Relaxed structures: Fm-3m CaSe(100) on P63mc AlN(10-10)

5 cells of CaSe(100) on 6 of AlN(10-10), with [001] along [1-210]; the film is strained by +4.8% and +0.8% in the plane and −0.8% along its normal. The learned potential PET-MAD placed the film on the substrate, for up to three pairs of terminations. DFT then relaxed up to 6 Å on each side of the interface, with the rest of the substrate held and the rest of the film rigid, and the same atoms of each slab alone.

The interface (84 Al, 35 Ca, 84 N and 35 Se atoms), relaxed in r2SCAN+rVV10:
238
Lattice="-6.2031 0 0 -3.1016 -14.9154 0 0 0 50.4" pbc="T T F"
N -6.205 -11.828 6.651
N -3.103 -11.828 6.651
N -6.205 -6.856 6.651
N -3.103 -6.856 6.651
N -6.205 -1.884 6.651
N -3.103 -1.884 6.651
Al -6.206 -10.077 6.847
Al -3.104 -10.077 6.847
Al -6.206 -5.106 6.847
Al -3.104 -5.106 6.847
Al -6.206 -0.134 6.847
Al -3.104 -0.134 6.847
Al -7.755 -12.411 7.418
Al -4.653 -12.411 7.418
Al -4.653 -7.439 7.418
Al -1.552 -7.439 7.418
Al -4.653 -2.468 7.418
Al -1.552 -2.468 7.418
N -7.757 -14.311 7.481
N -4.655 -14.311 7.481
N -7.757 -9.339 7.481
N -4.655 -9.339 7.481
N -4.655 -4.367 7.481
N -1.553 -4.367 7.481
N -7.755 -11.851 9.291
N -4.654 -11.851 9.291
Al -7.755 -9.966 9.327
Al -4.654 -9.966 9.327
N -4.654 -6.879 9.291
N -1.552 -6.879 9.291
Al -4.654 -4.994 9.327
Al -1.552 -4.994 9.327
N -4.654 -1.907 9.291
N -1.552 -1.907 9.291
Al -4.654 -0.023 9.327
Al -1.552 -0.023 9.327
N -6.205 -14.329 10.177
N -3.103 -14.329 10.177
Al -6.204 -12.426 10.173
Al -3.103 -12.426 10.173
N -6.205 -9.357 10.177
N -3.103 -9.357 10.177
Al -6.204 -7.454 10.173
Al -3.103 -7.454 10.173
N -6.205 -4.386 10.177
N -3.103 -4.386 10.177
Al -6.204 -2.482 10.173
Al -3.103 -2.482 10.173
N -6.203 -11.849 11.972
N -3.102 -11.849 11.972
Al -6.203 -9.952 11.972
Al -3.102 -9.952 11.972
N -6.203 -6.878 11.972
N -3.102 -6.878 11.972
Al -6.203 -4.98 11.972
Al -3.102 -4.98 11.972
N -6.203 -1.906 11.972
N -3.102 -1.906 11.972
Al -6.203 -0.008 11.972
Al -3.102 -0.008 11.972
N -7.754 -14.335 12.867
N -4.652 -14.335 12.867
Al -7.754 -12.438 12.867
Al -4.652 -12.438 12.867
N -7.754 -9.364 12.867
N -4.652 -9.364 12.867
Al -7.754 -7.466 12.867
Al -4.652 -7.466 12.867
N -4.652 -4.392 12.867
N -1.551 -4.392 12.867
Al -4.652 -2.494 12.867
Al -1.551 -2.494 12.867
N -7.754 -11.849 14.658
N -4.652 -11.849 14.658
Al -7.754 -9.952 14.658
Al -4.652 -9.952 14.658
N -4.652 -6.878 14.658
N -1.551 -6.878 14.658
Al -4.652 -4.98 14.658
Al -1.551 -4.98 14.658
N -4.652 -1.906 14.658
N -1.551 -1.906 14.658
Al -4.652 -0.008 14.658
Al -1.551 -0.008 14.658
N -6.203 -14.335 15.553
N -3.102 -14.335 15.553
Al -6.203 -12.438 15.553
Al -3.102 -12.438 15.553
N -6.203 -9.364 15.553
N -3.102 -9.364 15.553
Al -6.203 -7.466 15.553
Al -3.102 -7.466 15.553
N -6.203 -4.392 15.553
N -3.102 -4.392 15.553
Al -6.203 -2.494 15.553
Al -3.102 -2.494 15.553
N -6.203 -11.849 17.344
N -3.102 -11.849 17.344
Al -6.203 -9.952 17.344
Al -3.102 -9.952 17.344
N -6.203 -6.878 17.344
N -3.102 -6.878 17.344
Al -6.203 -4.98 17.344
Al -3.102 -4.98 17.344
N -6.203 -1.906 17.344
N -3.102 -1.906 17.344
Al -6.203 -0.008 17.344
Al -3.102 -0.008 17.344
N -7.754 -14.335 18.239
N -4.652 -14.335 18.239
Al -7.754 -12.438 18.239
Al -4.652 -12.438 18.239
N -7.754 -9.364 18.239
N -4.652 -9.364 18.239
Al -7.754 -7.466 18.239
Al -4.652 -7.466 18.239
N -4.652 -4.392 18.239
N -1.551 -4.392 18.239
Al -4.652 -2.494 18.239
Al -1.551 -2.494 18.239
Al -7.753 -14.905 20.008
N -7.753 -11.831 20.049
N -4.652 -11.849 20.047
Al -7.753 -9.938 20.049
N -4.652 -6.88 20.023
Al -4.652 -4.987 20.028
Al -1.55 -4.971 20.047
N -4.652 -1.89 19.988
Al -4.652 -14.903 20.058
Al -4.652 -9.953 20.05
N -1.55 -6.881 20.059
N -1.55 -1.908 20.053
N -6.233 -14.321 20.895
N -3.07 -14.321 20.895
Al -6.206 -12.439 20.936
Al -3.098 -12.439 20.936
Al -6.177 -7.473 20.914
Al -3.126 -7.473 20.914
N -6.185 -4.398 20.919
N -3.118 -4.398 20.918
Al -6.16 -2.511 20.864
Al -3.144 -2.511 20.864
N -6.2 -9.364 20.952
N -3.103 -9.363 20.951
Al -9.231 -14.905 22.718
Al -6.275 -14.905 22.718
N -6.15 -6.826 22.747
N -3.153 -6.826 22.746
N -6.094 -1.877 22.658
N -3.209 -1.877 22.657
N -6.175 -11.863 22.787
N -3.127 -11.862 22.787
Al -6.194 -9.953 22.798
Al -3.108 -9.953 22.798
Al -6.188 -4.911 22.784
Al -3.115 -4.911 22.783
Al -1.55 -2.439 23.118
Al -7.753 -7.501 23.253
N -4.652 -14.519 23.351
N -1.55 -4.178 23.444
Al -4.651 -12.735 23.529
Al -7.753 -12.426 23.575
N -4.651 -9.437 23.627
N -7.753 -9.24 23.586
Al -4.651 -7.613 23.614
Al -4.651 -2.577 23.586
N -7.753 -14.255 23.675
N -4.651 -4.403 23.681
Se -7.747 -11.242 26.044
Ca -4.644 -10.611 25.973
Ca -4.644 -4.966 26.035
Ca -7.746 -14.131 26.089
Se -4.645 -13.463 26.142
Se -4.645 -2.084 26.078
Ca -7.745 -8.33 26.219
Se -4.644 -7.751 26.189
Ca -1.542 -2.549 26.248
Se -1.542 -5.392 26.308
Ca -4.643 -13.881 28.991
Ca -7.745 -11.107 29.045
Se -1.541 -2.063 29.024
Se -7.745 -14.061 29.075
Se -4.643 -10.904 29.052
Se -7.744 -8.149 29.102
Ca -4.643 -7.979 29.119
Ca -1.541 -5.157 29.117
Se -4.643 -5.012 29.099
Ca -4.643 -2.086 29.112
Ca -7.744 -14.004 32.003
Se -4.643 -14.004 32.003
Se -7.744 -11.021 32.003
Ca -4.643 -11.021 32.003
Ca -7.744 -8.038 32.003
Se -4.643 -8.038 32.003
Ca -4.643 -5.055 32.003
Se -1.541 -5.055 32.003
Se -4.643 -2.072 32.003
Ca -1.541 -2.072 32.003
Se -7.744 -14.004 34.939
Ca -4.643 -14.004 34.939
Ca -7.744 -11.021 34.939
Se -4.643 -11.021 34.939
Se -7.744 -8.038 34.939
Ca -4.643 -8.038 34.939
Se -4.643 -5.055 34.939
Ca -1.541 -5.055 34.939
Ca -4.643 -2.072 34.939
Se -1.541 -2.072 34.939
Ca -7.744 -14.004 37.875
Se -4.643 -14.004 37.875
Se -7.744 -11.021 37.875
Ca -4.643 -11.021 37.875
Ca -7.744 -8.038 37.875
Se -4.643 -8.038 37.875
Ca -4.643 -5.055 37.875
Se -1.541 -5.055 37.875
Se -4.643 -2.072 37.875
Ca -1.541 -2.072 37.875
Se -7.746 -14.003 40.788
Ca -4.635 -14.002 40.831
Ca -7.737 -11.019 40.831
Se -4.644 -11.019 40.788
Se -7.746 -8.036 40.788
Ca -4.635 -8.036 40.831
Se -4.644 -5.053 40.788
Ca -1.534 -5.053 40.831
Ca -4.635 -2.07 40.831
Se -1.543 -2.07 40.788
Ca -7.74 -14.002 43.656
Ca -4.639 -11.019 43.656
Ca -7.74 -8.036 43.656
Ca -4.639 -5.053 43.656
Ca -1.537 -2.07 43.656
Se -4.641 -14.001 43.768
Se -7.743 -11.018 43.768
Se -4.641 -8.035 43.768
Se -1.54 -5.052 43.768
Se -4.641 -2.069 43.768

The strained slab of Fm-3m CaSe(100) alone (35 Ca and 35 Se atoms), relaxed in r2SCAN+rVV10:
70
Lattice="-6.2031 0 0 -3.1016 -14.9154 0 0 0 30.72" pbc="T T F"
Se -4.639 -14.006 6.532
Se -7.741 -11.023 6.532
Se -4.639 -8.04 6.532
Se -1.538 -5.057 6.532
Se -4.639 -2.074 6.532
Ca -7.738 -14.007 6.643
Ca -4.637 -11.024 6.643
Ca -7.738 -8.041 6.643
Ca -4.637 -5.058 6.643
Ca -1.535 -2.075 6.643
Se -7.742 -14.007 9.511
Ca -4.638 -14.008 9.468
Ca -7.739 -11.025 9.468
Se -4.64 -11.024 9.511
Se -7.742 -8.041 9.511
Ca -4.638 -8.042 9.468
Se -4.64 -5.058 9.511
Ca -1.536 -5.059 9.468
Ca -4.638 -2.076 9.468
Se -1.539 -2.075 9.511
Ca -7.742 -14.008 12.424
Se -4.64 -14.008 12.424
Se -7.742 -11.025 12.424
Ca -4.64 -11.025 12.424
Ca -7.742 -8.042 12.424
Se -4.64 -8.042 12.424
Ca -4.64 -5.059 12.424
Se -1.538 -5.059 12.424
Se -4.64 -2.076 12.424
Ca -1.538 -2.076 12.424
Se -7.742 -14.008 15.36
Ca -4.64 -14.008 15.36
Ca -7.742 -11.025 15.36
Se -4.64 -11.025 15.36
Se -7.742 -8.042 15.36
Ca -4.64 -8.042 15.36
Se -4.64 -5.059 15.36
Ca -1.538 -5.059 15.36
Ca -4.64 -2.076 15.36
Se -1.538 -2.076 15.36
Ca -7.742 -14.008 18.296
Se -4.64 -14.008 18.296
Se -7.742 -11.025 18.296
Ca -4.64 -11.025 18.296
Ca -7.742 -8.042 18.296
Se -4.64 -8.042 18.296
Ca -4.64 -5.059 18.296
Se -1.538 -5.059 18.296
Se -4.64 -2.076 18.296
Ca -1.538 -2.076 18.296
Se -7.743 -14.007 21.209
Se -4.641 -11.024 21.209
Se -7.743 -8.04 21.209
Se -4.641 -5.057 21.209
Se -1.54 -2.074 21.209
Ca -4.633 -14.006 21.252
Ca -7.734 -11.023 21.252
Ca -4.633 -8.04 21.252
Ca -1.531 -5.057 21.252
Ca -4.633 -2.074 21.252
Ca -7.737 -14.006 24.077
Ca -4.636 -11.023 24.077
Ca -7.737 -8.04 24.077
Ca -4.636 -5.057 24.077
Ca -1.534 -2.074 24.077
Se -4.638 -14.005 24.189
Se -7.74 -11.022 24.189
Se -4.638 -8.039 24.189
Se -1.537 -5.056 24.189
Se -4.638 -2.073 24.189
